Relaxed point defects in W2Se2STe (P3m1)

Each is one defect in a periodic cell, named by the atoms that it adds and removes. Nearby atoms may have rearranged, and its site needn't be the most stable one. Unless it was free, the lattice is the bulk crystal's, which may come from another functional.

One Te vacancy (S9Se18Te8W18, charge -2), relaxed in r2SCAN+rVV10:
53
Lattice="9.9674 0 0 4.9837 8.632 0 0 0 13.2346" pbc="T T T"
W 3.322 1.907 0.016
W 6.641 1.907 0.016
W 9.962 1.908 0.025
W 4.98 4.786 0.015
W 8.304 4.785 0.017
W 11.623 4.784 0.017
W 6.641 7.663 0.014
W 9.964 7.672 0.015
W 13.289 7.661 0.015
Se 8.303 0.948 1.68
Se 1.665 0.951 1.676
Se 4.986 0.958 1.684
Se 3.323 3.828 1.677
Se 6.644 3.829 1.676
Se 9.967 3.834 1.678
Se 4.985 6.707 1.676
Se 8.308 6.712 1.674
Se 11.628 6.71 1.675
S 9.984 1.964 4.623
S 3.254 1.875 4.829
S 4.978 4.791 4.751
S 11.609 4.83 4.769
S 8.293 4.859 4.754
S 6.656 7.687 4.791
S 9.967 7.696 4.825
S 13.3 7.709 4.806
S 6.728 1.891 4.858
W 9.917 3.809 6.146
W 1.433 0.928 6.247
W 3.311 3.857 6.237
W 6.66 3.901 6.247
W 4.992 0.994 6.262
W 8.609 0.968 6.281
W 4.997 6.691 6.261
W 8.295 6.729 6.3
W 11.649 6.733 6.283
Te 3.192 1.912 8.111
Te 6.8 1.925 8.113
Te 11.562 4.719 8.113
Te 8.354 4.725 8.152
Te 4.972 4.765 8.157
Te 6.576 7.704 8.204
Te 9.986 7.721 8.167
Te 13.365 7.706 8.19
Se 1.657 0.956 11.596
Se 4.985 0.957 11.591
Se 8.311 0.954 11.598
Se 3.319 3.828 11.594
Se 6.646 3.829 11.594
Se 9.967 3.824 11.597
Se 4.984 6.706 11.595
Se 8.309 6.707 11.594
Se 11.628 6.707 11.595

One Te vacancy (S9Se18Te8W18, charge -1, atomic moments summing to 0.9 μB), relaxed in r2SCAN+rVV10:
53
Lattice="9.9674 0 0 4.9837 8.632 0 0 0 13.2346" pbc="T T T"
W 3.319 1.907 0.009
W 6.641 1.907 0.009
W 9.962 1.908 0.018
W 4.979 4.784 0.009
W 8.302 4.786 0.009
W 11.624 4.785 0.01
W 6.641 7.663 0.008
W 9.963 7.666 0.009
W 13.286 7.663 0.009
Se 8.302 0.95 1.67
Se 1.663 0.95 1.668
Se 4.984 0.954 1.67
Se 3.323 3.829 1.668
Se 6.644 3.829 1.668
Se 9.967 3.835 1.668
Se 4.983 6.706 1.667
Se 8.307 6.709 1.666
Se 11.628 6.709 1.666
S 9.973 1.956 4.635
S 3.274 1.88 4.82
S 6.7 1.882 4.833
S 4.99 4.793 4.789
S 8.309 4.835 4.771
S 11.623 4.823 4.775
S 6.661 7.706 4.797
S 9.967 7.684 4.83
S 13.289 7.714 4.808
W 1.477 0.98 6.242
W 3.308 3.835 6.25
W 9.951 3.794 6.175
W 4.987 0.975 6.285
W 8.524 1.004 6.258
W 6.674 3.848 6.254
W 4.997 6.725 6.259
W 8.302 6.727 6.305
W 11.643 6.727 6.294
Te 3.207 1.915 8.14
Te 6.769 1.917 8.141
Te 11.581 4.722 8.142
Te 4.982 4.778 8.146
Te 8.354 4.72 8.158
Te 6.582 7.73 8.188
Te 9.98 7.698 8.188
Te 13.36 7.731 8.177
Se 1.656 0.956 11.592
Se 4.983 0.955 11.589
Se 8.311 0.956 11.592
Se 3.321 3.829 11.59
Se 6.646 3.829 11.59
Se 9.967 3.825 11.592
Se 4.983 6.707 11.591
Se 8.306 6.707 11.589
Se 11.629 6.707 11.59

One W vacancy (S9Se18Te9W17, charge -4), relaxed in r2SCAN+rVV10:
53
Lattice="9.9674 0 0 4.9837 8.632 0 0 0 13.2346" pbc="T T T"
W 3.323 1.905 0.034
W 6.647 1.885 0.028
W 9.957 1.907 0.031
W 4.975 4.783 0.033
W 8.31 4.791 0.032
W 11.629 4.775 0.027
W 6.647 7.647 0.028
W 9.963 7.663 0.028
W 13.294 7.656 0.03
Se 1.661 0.944 1.694
Se 4.983 0.948 1.702
Se 8.311 0.943 1.7
Se 3.326 3.816 1.704
Se 6.647 3.817 1.692
Se 9.97 3.827 1.696
Se 4.99 6.701 1.7
Se 8.309 6.707 1.7
Se 11.631 6.698 1.691
S 3.469 2.01 4.655
S 6.679 1.975 4.7
S 5.043 4.833 4.705
S 8.251 4.812 4.719
S 9.902 2.008 4.847
S 11.62 4.776 4.766
S 9.956 7.678 4.759
S 13.345 7.711 4.821
S 6.677 7.648 4.885
W 5.076 0.998 6.175
W 3.421 3.883 6.156
W 9.86 3.915 6.211
W 8.336 6.642 6.234
W 11.623 6.715 6.226
W 8.235 1.048 6.263
W 6.647 3.861 6.264
W 5.032 6.639 6.269
Te 3.1 1.778 7.835
Te 11.635 4.764 8.087
Te 9.971 7.688 8.122
Te 13.313 7.691 8.11
Te 6.6 1.932 8.19
Te 9.921 1.967 8.203
Te 4.958 4.762 8.185
Te 8.302 4.812 8.211
Te 6.665 7.626 8.245
Se 1.661 0.946 11.608
Se 8.31 0.943 11.597
Se 4.977 0.951 11.599
Se 3.323 3.817 11.603
Se 6.646 3.823 11.612
Se 9.966 3.824 11.602
Se 4.986 6.699 11.601
Se 8.313 6.704 11.599
Se 11.628 6.701 11.601

One W vacancy (S9Se18Te9W17, charge -2, atomic moments summing to 1.6 μB), relaxed in r2SCAN+rVV10:
53
Lattice="9.9674 0 0 4.9837 8.632 0 0 0 13.2346" pbc="T T T"
W 3.318 1.909 0.031
W 6.641 1.906 0.028
W 9.962 1.912 0.031
W 4.977 4.79 0.03
W 8.307 4.791 0.032
W 11.626 4.786 0.03
W 6.642 7.665 0.029
W 9.964 7.668 0.03
W 13.289 7.668 0.032
Se 1.66 0.954 1.693
Se 4.983 0.958 1.692
Se 8.308 0.957 1.694
Se 3.323 3.827 1.692
Se 6.645 3.831 1.687
Se 9.969 3.831 1.692
Se 4.989 6.711 1.693
Se 8.305 6.713 1.692
Se 11.63 6.71 1.688
S 3.412 1.98 4.706
S 6.647 1.961 4.723
S 5.041 4.805 4.734
S 8.249 4.796 4.743
S 9.908 2.002 4.81
S 11.626 4.777 4.753
S 9.954 7.683 4.766
S 13.359 7.704 4.806
S 6.688 7.655 4.877
W 5.044 0.992 6.203
W 8.256 1.049 6.227
W 3.397 3.852 6.163
W 9.887 3.906 6.194
W 5.062 6.642 6.249
W 8.335 6.651 6.228
W 11.628 6.709 6.215
W 6.632 3.829 6.278
Te 3.103 1.766 7.911
Te 9.957 1.962 8.149
Te 11.638 4.769 8.084
Te 9.976 7.673 8.12
Te 13.326 7.687 8.081
Te 6.622 1.914 8.199
Te 4.952 4.749 8.186
Te 8.303 4.793 8.203
Te 6.676 7.601 8.243
Se 1.66 0.956 11.607
Se 4.98 0.957 11.605
Se 8.308 0.954 11.606
Se 3.321 3.829 11.608
Se 6.646 3.835 11.612
Se 9.968 3.833 11.608
Se 4.983 6.711 11.608
Se 8.309 6.711 11.609
Se 11.63 6.711 11.609

One W vacancy (S9Se18Te9W17, charge -3, atomic moments summing to 0.8 μB), relaxed in r2SCAN+rVV10:
53
Lattice="9.9674 0 0 4.9837 8.632 0 0 0 13.2346" pbc="T T T"
W 3.319 1.903 0.036
W 6.643 1.895 0.03
W 9.959 1.904 0.032
W 4.977 4.781 0.033
W 8.308 4.785 0.035
W 11.628 4.778 0.032
W 6.644 7.654 0.03
W 9.963 7.662 0.032
W 13.292 7.661 0.032
Se 1.659 0.945 1.696
Se 8.308 0.948 1.699
Se 4.982 0.951 1.701
Se 3.325 3.818 1.701
Se 6.645 3.82 1.691
Se 9.969 3.822 1.697
Se 4.99 6.702 1.698
Se 8.305 6.706 1.698
Se 11.633 6.703 1.691
S 3.43 1.99 4.667
S 6.659 1.969 4.715
S 5.034 4.807 4.728
S 8.253 4.804 4.719
S 11.622 4.798 4.749
S 9.909 2.019 4.832
S 9.966 7.676 4.753
S 13.375 7.726 4.831
S 6.689 7.636 4.869
W 5.036 0.991 6.179
W 8.255 1.085 6.246
W 3.378 3.861 6.159
W 9.886 3.937 6.207
W 8.357 6.638 6.233
W 11.636 6.723 6.219
W 6.646 3.845 6.267
W 5.073 6.636 6.253
Te 3.06 1.76 7.86
Te 11.641 4.782 8.092
Te 9.98 7.691 8.117
Te 13.337 7.704 8.09
Te 6.589 1.919 8.18
Te 9.926 1.982 8.191
Te 4.947 4.751 8.17
Te 8.301 4.798 8.214
Te 6.682 7.604 8.241
Se 1.659 0.947 11.608
Se 8.308 0.947 11.603
Se 4.978 0.95 11.606
Se 3.321 3.819 11.608
Se 6.646 3.826 11.614
Se 9.968 3.825 11.609
Se 4.985 6.702 11.606
Se 8.311 6.703 11.608
Se 11.63 6.703 11.61

One W vacancy (S9Se18Te9W17, charge -1, atomic moments summing to 0.8 μB), loosely relaxed in r2SCAN+rVV10:
53
Lattice="9.9674 0 0 4.9837 8.632 0 0 0 13.2346" pbc="T T T"
W 3.316 1.909 0.03
W 6.641 1.908 0.028
W 9.962 1.912 0.029
W 4.977 4.79 0.028
W 8.305 4.79 0.032
W 11.626 4.787 0.033
W 6.641 7.665 0.027
W 9.964 7.667 0.033
W 13.29 7.67 0.032
Se 1.658 0.953 1.688
Se 4.982 0.959 1.688
Se 8.308 0.96 1.691
Se 3.324 3.828 1.69
Se 6.642 3.831 1.684
Se 9.967 3.83 1.689
Se 4.989 6.711 1.689
Se 8.303 6.713 1.689
Se 11.634 6.713 1.687
S 3.364 1.958 4.725
S 8.248 4.795 4.732
S 11.623 4.797 4.736
S 6.617 1.954 4.755
S 9.91 2.019 4.805
S 5.021 4.785 4.765
S 9.964 7.673 4.76
S 13.387 7.719 4.807
S 6.704 7.659 4.891
W 4.992 0.963 6.209
W 8.286 1.086 6.194
W 3.343 3.826 6.162
W 9.897 3.945 6.198
W 5.11 6.646 6.224
W 8.366 6.636 6.24
W 11.643 6.716 6.207
W 6.636 3.829 6.281
Te 3.066 1.738 7.942
Te 9.96 1.993 8.128
Te 11.646 4.79 8.095
Te 9.994 7.668 8.129
Te 13.36 7.706 8.056
Te 6.613 1.903 8.179
Te 4.937 4.739 8.169
Te 8.301 4.786 8.228
Te 6.697 7.565 8.25
Se 1.66 0.956 11.606
Se 4.98 0.955 11.608
Se 8.307 0.956 11.607
Se 3.319 3.83 11.609
Se 6.645 3.834 11.612
Se 9.969 3.835 11.611
Se 4.982 6.712 11.608
Se 8.311 6.711 11.612
Se 11.632 6.712 11.613

One interstitial S atom (S10Se18Te9W18, charge -2), loosely relaxed in r2SCAN+rVV10:
55
Lattice="9.9674 0 0 4.9837 8.632 0 0 0 13.2346" pbc="T T T"
W 9.993 1.935 0.097
W 3.364 1.952 0.144
W 6.653 1.955 0.143
W 5.013 4.793 0.144
W 8.328 4.815 0.076
W 11.651 4.812 0.077
W 6.668 7.695 0.095
W 9.988 7.693 0.076
W 13.309 7.69 0.097
Se 9.994 3.866 1.736
Se 8.338 6.734 1.733
Se 11.642 6.73 1.735
Se 1.686 0.98 1.765
Se 5.012 0.959 1.776
Se 8.336 0.98 1.762
Se 3.33 3.873 1.778
Se 6.694 3.871 1.778
Se 5.012 6.742 1.761
S 9.999 1.905 4.632
S 8.278 4.772 4.6
S 11.712 4.779 4.595
S 6.659 7.69 4.633
S 10.002 7.732 4.593
S 13.338 7.69 4.629
S 3.365 1.93 4.669
S 6.67 1.925 4.663
S 5.012 4.797 4.659
W 9.998 3.882 6.016
W 8.366 6.704 6.024
W 11.642 6.71 6.034
W 1.698 0.972 6.134
W 5.025 0.979 6.142
W 8.343 0.967 6.132
W 3.375 3.846 6.141
W 6.654 3.833 6.141
W 5.016 6.727 6.131
Te 9.999 2.011 7.995
Te 8.356 4.811 7.968
Te 11.636 4.811 7.973
Te 6.749 7.638 7.995
Te 13.255 7.641 7.997
Te 9.998 7.652 7.977
Te 3.349 1.919 8.064
Te 6.691 1.914 8.068
Te 5.014 4.822 8.066
S 0.037 0.022 9.779
Se 1.739 1.014 11.719
Se 5.012 1.002 11.689
Se 8.288 1.006 11.716
Se 9.995 3.848 11.656
Se 3.367 3.854 11.688
Se 6.658 3.852 11.686
Se 5.008 6.689 11.716
Se 8.324 6.743 11.654
Se 11.661 6.74 11.656

One interstitial Se atom (S9Se19Te9W18, charge -2), relaxed in r2SCAN+rVV10:
55
Lattice="9.9674 0 0 4.9837 8.632 0 0 0 13.2346" pbc="T T T"
W 9.965 1.92 0.148
W 8.302 4.797 0.112
W 11.622 4.793 0.113
W 6.643 7.674 0.146
W 9.959 7.673 0.111
W 13.276 7.668 0.148
W 3.345 1.939 0.195
W 6.617 1.942 0.195
W 4.986 4.764 0.196
Se 4.985 0.935 1.816
Se 1.663 0.964 1.806
Se 8.306 0.964 1.804
Se 3.299 3.857 1.817
Se 6.673 3.856 1.818
Se 9.967 3.853 1.77
Se 4.984 6.721 1.803
Se 8.316 6.713 1.767
Se 11.608 6.708 1.769
S 8.24 4.755 4.621
S 11.691 4.764 4.616
S 9.972 7.729 4.612
S 3.346 1.923 4.695
S 6.632 1.918 4.688
S 9.97 1.898 4.652
S 4.983 4.775 4.682
S 6.634 7.675 4.654
S 13.303 7.675 4.65
W 9.968 3.885 6.023
W 8.351 6.686 6.031
W 11.598 6.692 6.044
W 1.679 0.966 6.142
W 8.306 0.961 6.14
W 4.987 6.704 6.139
W 4.998 0.97 6.17
W 3.352 3.834 6.17
W 6.619 3.82 6.169
Te 9.966 2.013 7.987
Te 8.323 4.797 7.985
Te 11.601 4.797 7.991
Te 6.728 7.614 7.987
Te 9.963 7.635 7.997
Te 13.211 7.621 7.99
Te 3.309 1.9 8.09
Te 6.663 1.895 8.094
Te 4.98 4.814 8.093
Se 0.007 0.007 9.846
Se 4.986 0.987 11.731
Se 3.343 3.835 11.731
Se 6.628 3.833 11.729
Se 9.967 3.825 11.694
Se 8.292 6.727 11.691
Se 11.637 6.724 11.694
Se 1.725 1.003 11.783
Se 8.246 0.995 11.781
Se 4.98 6.654 11.781

One interstitial Te atom (S9Se18Te10W18, charge -2), relaxed in r2SCAN+rVV10:
55
Lattice="9.9674 0 0 4.9837 8.632 0 0 0 13.2346" pbc="T T T"
W 3.37 1.846 0.225
W 6.673 1.838 0.236
W 10.053 1.861 0.201
W 11.689 4.715 0.202
W 6.7 7.598 0.198
W 10.007 7.583 0.234
W 13.371 7.555 0.22
W 5.007 4.764 0.265
W 8.397 4.758 0.254
Se 8.38 0.884 1.825
Se 1.714 0.881 1.864
Se 5.027 0.879 1.886
Se 3.361 3.765 1.882
Se 6.708 3.782 1.888
Se 10.048 3.768 1.871
Se 11.687 6.629 1.863
Se 5.061 6.673 1.892
Se 8.351 6.667 1.888
S 4.93 4.813 4.636
S 13.328 7.541 4.604
S 3.315 1.926 4.686
S 6.751 1.9 4.693
S 10.064 1.937 4.709
S 8.47 4.814 4.668
S 10.044 7.577 4.67
S 11.702 4.785 4.794
S 6.681 7.625 4.834
W 8.592 0.7 6.105
W 4.902 0.844 6.072
W 6.688 4.148 6.065
W 1.714 1.009 6.222
W 3.412 3.802 6.231
W 10.031 3.835 6.228
W 4.901 6.645 6.209
W 8.46 6.651 6.207
W 11.714 6.738 6.224
Te 6.773 1.944 7.43
Te 3.414 1.867 8.108
Te 5.049 4.798 8.14
Te 8.387 4.794 8.144
Te 11.689 4.771 8.145
Te 6.719 7.651 8.125
Te 10.03 7.701 8.115
Te 10.045 1.911 8.163
Te 13.364 7.636 8.194
Se 6.491 2.359 9.732
Te 8.387 0.852 11.597
Se 1.742 0.893 11.777
Se 3.399 3.767 11.793
Se 10.027 3.791 11.783
Se 5.051 6.624 11.781
Se 8.372 6.644 11.786
Se 11.68 6.635 11.791
Se 5.003 0.85 11.851
Se 6.695 3.859 11.95

One interstitial W atom (S9Se18Te9W19, charge +4, atomic moments summing to 1.9 μB), loosely relaxed in r2SCAN+rVV10:
55
Lattice="9.9674 0 0 4.9837 8.632 0 0 0 13.2346" pbc="T T T"
W 3.345 1.927 0.022
W 6.652 1.931 0.03
W 5.004 4.772 0.028
W 8.312 4.793 0.005
Se 9.991 3.848 1.648
Se 8.331 6.722 1.648
Se 11.645 6.717 1.643
Se 5.005 6.757 1.629
Se 1.651 0.947 1.654
Se 8.37 0.937 1.656
Se 5.001 0.958 1.664
Se 3.337 3.84 1.67
Se 6.676 3.845 1.685
W 14.834 8.451 3.568
S 9.998 1.972 4.73
S 3.332 1.93 4.787
S 6.618 1.924 4.773
S 4.969 4.785 4.774
S 8.299 4.784 4.771
S 11.595 4.773 4.787
S 6.735 7.702 4.784
S 9.938 7.662 4.798
S 13.145 7.638 4.854
W 8.307 0.983 6.227
W 6.642 3.844 6.244
W 4.986 6.761 6.192
W 1.684 0.994 6.276
W 4.979 0.965 6.266
W 3.315 3.84 6.256
W 9.949 3.86 6.269
W 8.332 6.677 6.257
W 11.545 6.665 6.257
Te 4.978 4.824 8.134
Te 13.271 7.672 8.137
Te 3.322 1.925 8.189
Te 6.648 1.919 8.158
Te 9.95 1.908 8.175
Te 8.285 4.784 8.198
Te 11.614 4.776 8.202
Te 6.629 7.672 8.155
Te 9.945 7.675 8.204
Se 1.694 0.976 11.583
Se 5.009 0.983 11.596
Se 8.312 0.978 11.588
Se 3.36 3.837 11.59
Se 6.653 3.831 11.594
Se 9.986 3.851 11.577
Se 5.007 6.7 11.59
Se 8.334 6.714 11.572
Se 11.639 6.714 11.565
W 9.987 1.933 13.219
W 11.651 4.795 13.232
W 6.681 7.675 13.212
W 9.983 7.677 13.232
W 13.286 7.668 13.206

One interstitial W atom (S9Se18Te9W19, charge +2), loosely relaxed in r2SCAN+rVV10:
55
Lattice="9.9674 0 0 4.9837 8.632 0 0 0 13.2346" pbc="T T T"
Se 1.652 0.954 1.303
Se 4.971 0.965 1.564
Se 8.319 0.963 1.564
Se 3.324 3.816 1.565
Se 6.648 3.835 1.579
Se 9.969 3.819 1.57
Se 4.998 6.717 1.566
Se 8.295 6.717 1.569
Se 11.627 6.708 1.568
W 1.667 0.966 3.704
S 6.647 1.904 4.897
S 4.975 4.807 4.895
S 8.303 4.799 4.883
S 11.624 4.79 4.882
S 9.959 7.672 4.882
S 13.294 7.676 4.882
S 3.292 1.902 4.99
S 10.003 1.898 4.98
S 6.642 7.715 4.979
W 6.648 3.842 6.349
W 11.636 6.72 6.336
W 4.99 0.949 6.371
W 8.315 0.949 6.37
W 3.318 3.855 6.371
W 9.972 3.862 6.37
W 4.976 6.731 6.371
W 8.326 6.714 6.372
W 1.665 0.962 6.556
Te 3.368 1.948 8.337
Te 6.65 1.926 8.269
Te 9.931 1.949 8.335
Te 4.994 4.8 8.269
Te 8.296 4.794 8.271
Te 11.633 4.807 8.277
Te 6.65 7.631 8.338
Te 9.981 7.674 8.279
Te 13.277 7.669 8.285
Se 5.017 0.946 11.473
Se 8.27 0.94 11.473
Se 1.659 0.952 11.46
Se 6.647 3.835 11.515
Se 3.331 3.865 11.476
Se 9.962 3.87 11.472
Se 4.954 6.685 11.473
Se 8.337 6.685 11.47
Se 11.627 6.708 11.518
W 3.378 1.943 13.075
W 9.897 1.949 13.072
W 6.643 7.586 13.073
W 6.641 1.904 13.156
W 4.975 4.792 13.157
W 8.312 4.793 13.158
W 11.625 4.773 13.151
W 9.951 7.673 13.151
W 13.295 7.669 13.152

One interstitial W atom (S9Se18Te9W19, charge +3, atomic moments summing to 2.8 μB), loosely relaxed in r2SCAN+rVV10:
55
Lattice="9.9674 0 0 4.9837 8.632 0 0 0 13.2346" pbc="T T T"
Se 1.643 0.944 1.581
Se 4.979 0.949 1.634
Se 8.321 0.943 1.585
Se 3.315 3.83 1.636
Se 6.646 3.833 1.644
Se 9.964 3.833 1.617
Se 4.982 6.726 1.589
Se 8.305 6.706 1.617
Se 11.623 6.705 1.614
W 14.911 8.612 3.382
S 3.339 1.93 4.828
S 6.649 1.929 4.821
S 9.992 1.939 4.835
S 4.994 4.795 4.821
S 8.31 4.799 4.809
S 11.635 4.8 4.82
S 6.672 7.687 4.839
S 9.972 7.679 4.823
S 13.288 7.672 4.876
W 1.699 0.985 6.325
W 5 0.97 6.304
W 8.304 0.99 6.321
W 6.662 3.849 6.3
W 3.335 3.852 6.302
W 9.974 3.879 6.292
W 5.007 6.701 6.321
W 8.343 6.702 6.292
W 11.607 6.704 6.292
Te 3.338 1.93 8.219
Te 6.651 1.927 8.216
Te 9.976 1.936 8.212
Te 4.994 4.796 8.216
Te 8.314 4.8 8.219
Te 11.63 4.799 8.218
Te 6.665 7.673 8.212
Te 9.971 7.675 8.218
Te 13.286 7.671 8.203
Se 1.675 0.963 11.544
Se 8.283 0.964 11.544
Se 9.963 3.846 11.536
Se 4.98 6.686 11.543
Se 8.315 6.699 11.536
Se 11.611 6.699 11.534
Se 4.982 0.963 11.552
Se 3.33 3.827 11.552
Se 6.63 3.826 11.553
W 3.334 1.919 13.214
W 6.616 1.923 13.216
W 9.958 1.931 13.167
W 4.977 4.762 13.216
W 8.293 4.782 13.203
W 11.624 4.782 13.201
W 6.656 7.649 13.168
W 13.263 7.65 13.166
W 9.959 7.666 13.2

One interstitial W atom (S9Se18Te9W19, charge +1, atomic moments summing to 0.8 μB), loosely relaxed in r2SCAN+rVV10:
55
Lattice="9.9674 0 0 4.9837 8.632 0 0 0 13.2346" pbc="T T T"
Se 1.648 0.943 1.334
Se 4.964 0.962 1.562
Se 8.323 0.959 1.563
Se 3.322 3.802 1.567
Se 6.648 3.827 1.574
Se 9.968 3.807 1.568
Se 4.998 6.71 1.568
Se 8.293 6.708 1.57
Se 11.626 6.703 1.57
W 1.671 1.034 3.713
S 6.648 1.909 4.905
S 4.984 4.814 4.891
S 8.297 4.804 4.883
S 11.627 4.779 4.893
S 9.963 7.684 4.887
S 13.291 7.686 4.887
S 6.639 7.75 4.949
S 3.341 1.902 4.965
S 9.967 1.889 4.962
W 11.636 6.72 6.338
W 5.001 0.959 6.394
W 8.307 0.96 6.388
W 3.342 3.846 6.37
W 6.647 3.844 6.356
W 9.955 3.851 6.367
W 4.98 6.74 6.364
W 8.325 6.726 6.367
W 1.663 0.988 6.549
Te 3.366 1.95 8.339
Te 6.652 1.932 8.29
Te 9.931 1.955 8.337
Te 4.995 4.812 8.269
Te 8.297 4.803 8.269
Te 11.636 4.802 8.266
Te 6.651 7.644 8.32
Te 9.981 7.668 8.279
Te 13.277 7.664 8.284
Se 1.656 0.941 11.461
Se 5.014 0.937 11.47
Se 8.271 0.929 11.47
Se 6.646 3.829 11.515
Se 3.327 3.859 11.475
Se 9.964 3.865 11.471
Se 4.953 6.679 11.474
Se 8.336 6.68 11.472
Se 11.625 6.7 11.519
W 3.371 1.933 13.072
W 9.9 1.939 13.069
W 6.641 7.582 13.078
W 6.64 1.893 13.152
W 4.97 4.786 13.157
W 8.315 4.787 13.155
W 11.625 4.765 13.152
W 9.949 7.668 13.151
W 13.295 7.662 13.153

S in place of one W atom (S10Se18Te9W17, charge -2), loosely relaxed in r2SCAN+rVV10:
54
Lattice="9.9674 0 0 4.9837 8.632 0 0 0 13.2346" pbc="T T T"
W 3.336 1.913 0.026
W 6.657 1.912 0.022
W 9.977 1.913 0.03
W 4.989 4.784 0.025
W 8.326 4.781 0.023
W 11.639 4.788 0.029
W 6.656 7.66 0.024
W 9.985 7.677 0.025
W 13.292 7.676 0.022
Se 1.678 0.953 1.685
Se 5 0.964 1.689
Se 8.317 0.959 1.689
Se 3.337 3.829 1.692
Se 6.661 3.833 1.681
Se 9.985 3.83 1.691
Se 4.983 6.708 1.671
Se 8.335 6.705 1.669
Se 11.642 6.716 1.687
S 6.661 7.333 4.433
S 6.596 2.015 4.677
S 9.845 2.034 4.735
S 11.635 4.879 4.731
S 4.999 4.805 4.79
S 8.258 4.832 4.82
S 3.358 2.015 4.872
S 9.85 7.783 4.872
S 13.375 7.754 4.86
S 1.535 0.078 6.002
W 8.187 1.151 6.225
W 3.332 3.93 6.224
W 9.976 3.904 6.172
W 11.606 6.801 6.196
W 5.07 1.136 6.284
W 6.612 3.81 6.305
W 5.165 6.688 6.267
W 8.111 6.741 6.279
Te 10.091 1.909 7.994
Te 8.336 4.777 8.143
Te 11.611 4.888 8.089
Te 9.901 7.747 8.101
Te 13.337 7.76 8.064
Te 3.355 1.987 8.246
Te 4.957 4.79 8.207
Te 6.666 1.951 8.286
Te 6.642 7.49 8.554
Se 1.675 0.955 11.607
Se 4.996 0.962 11.598
Se 8.327 0.962 11.597
Se 3.332 3.832 11.604
Se 6.66 3.838 11.601
Se 9.988 3.827 11.6
Se 4.985 6.709 11.612
Se 8.333 6.706 11.609
Se 11.642 6.712 11.6

S in place of one W atom (S10Se18Te9W17, charge -1, atomic moments summing to 0.7 μB), loosely relaxed in r2SCAN+rVV10:
54
Lattice="9.9674 0 0 4.9837 8.632 0 0 0 13.2346" pbc="T T T"
W 3.329 1.911 0.023
W 6.653 1.913 0.019
W 9.973 1.912 0.027
W 4.986 4.782 0.021
W 8.318 4.781 0.022
W 11.633 4.793 0.026
W 6.651 7.662 0.022
W 9.982 7.675 0.022
W 13.286 7.675 0.021
Se 1.672 0.954 1.682
Se 4.996 0.963 1.683
Se 8.314 0.96 1.684
Se 3.331 3.83 1.684
Se 6.656 3.833 1.676
Se 9.98 3.832 1.686
Se 4.978 6.706 1.666
Se 8.33 6.706 1.665
Se 11.638 6.718 1.684
S 6.642 7.347 4.43
S 6.611 2.019 4.687
S 11.634 4.887 4.73
S 9.851 2.043 4.758
S 5.016 4.808 4.797
S 8.256 4.819 4.816
S 13.383 7.761 4.847
S 3.36 2.022 4.87
S 9.854 7.775 4.869
S 1.602 0.037 6.016
W 8.207 1.13 6.226
W 3.331 3.941 6.212
W 9.967 3.93 6.183
W 11.625 6.81 6.195
W 5.077 1.126 6.275
W 6.627 3.81 6.314
W 5.164 6.689 6.276
W 8.108 6.716 6.273
Te 10.076 1.952 8.04
Te 11.619 4.903 8.094
Te 9.902 7.742 8.09
Te 13.349 7.757 8.074
Te 3.321 1.968 8.18
Te 4.955 4.782 8.216
Te 8.336 4.783 8.166
Te 6.675 1.947 8.303
Te 6.646 7.475 8.559
Se 1.67 0.956 11.606
Se 4.992 0.96 11.599
Se 8.321 0.961 11.599
Se 3.325 3.833 11.605
Se 6.656 3.838 11.599
Se 9.983 3.83 11.602
Se 4.981 6.709 11.613
Se 8.328 6.707 11.611
Se 11.638 6.713 11.597

Se in place of one W atom (S9Se19Te9W17, charge -2), loosely relaxed in r2SCAN+rVV10:
54
Lattice="9.9674 0 0 4.9837 8.632 0 0 0 13.2346" pbc="T T T"
W 3.333 1.914 0.019
W 6.654 1.913 0.013
W 9.976 1.913 0.024
W 4.987 4.786 0.018
W 8.322 4.783 0.015
W 11.637 4.79 0.02
W 6.654 7.66 0.018
W 9.982 7.677 0.015
W 13.291 7.674 0.013
Se 1.676 0.953 1.679
Se 4.997 0.963 1.68
Se 8.314 0.958 1.679
Se 3.335 3.831 1.684
Se 6.658 3.833 1.673
Se 9.983 3.833 1.681
Se 4.982 6.71 1.666
Se 8.334 6.707 1.662
Se 11.64 6.717 1.679
S 6.688 7.291 4.454
S 6.601 2.006 4.682
S 9.835 2.049 4.736
S 5.008 4.798 4.785
S 8.259 4.812 4.81
S 11.642 4.87 4.755
S 13.356 7.737 4.846
S 3.388 2.03 4.857
S 9.87 7.767 4.867
Se 1.453 0.269 6.034
W 8.172 1.116 6.233
W 3.354 3.932 6.24
W 9.959 3.916 6.189
W 11.611 6.793 6.216
W 5.082 1.112 6.291
W 6.621 3.811 6.311
W 5.137 6.674 6.269
W 8.166 6.706 6.282
Te 10.066 1.921 8.012
Te 11.62 4.876 8.102
Te 9.908 7.741 8.118
Te 13.334 7.744 8.09
Te 4.966 4.794 8.218
Te 8.334 4.774 8.17
Te 6.664 1.944 8.291
Te 3.379 1.994 8.271
Te 6.65 7.492 8.509
Se 1.673 0.955 11.6
Se 4.994 0.963 11.591
Se 8.325 0.962 11.591
Se 3.33 3.834 11.597
Se 6.657 3.839 11.594
Se 9.986 3.828 11.594
Se 4.986 6.711 11.602
Se 8.328 6.707 11.6
Se 11.639 6.713 11.591
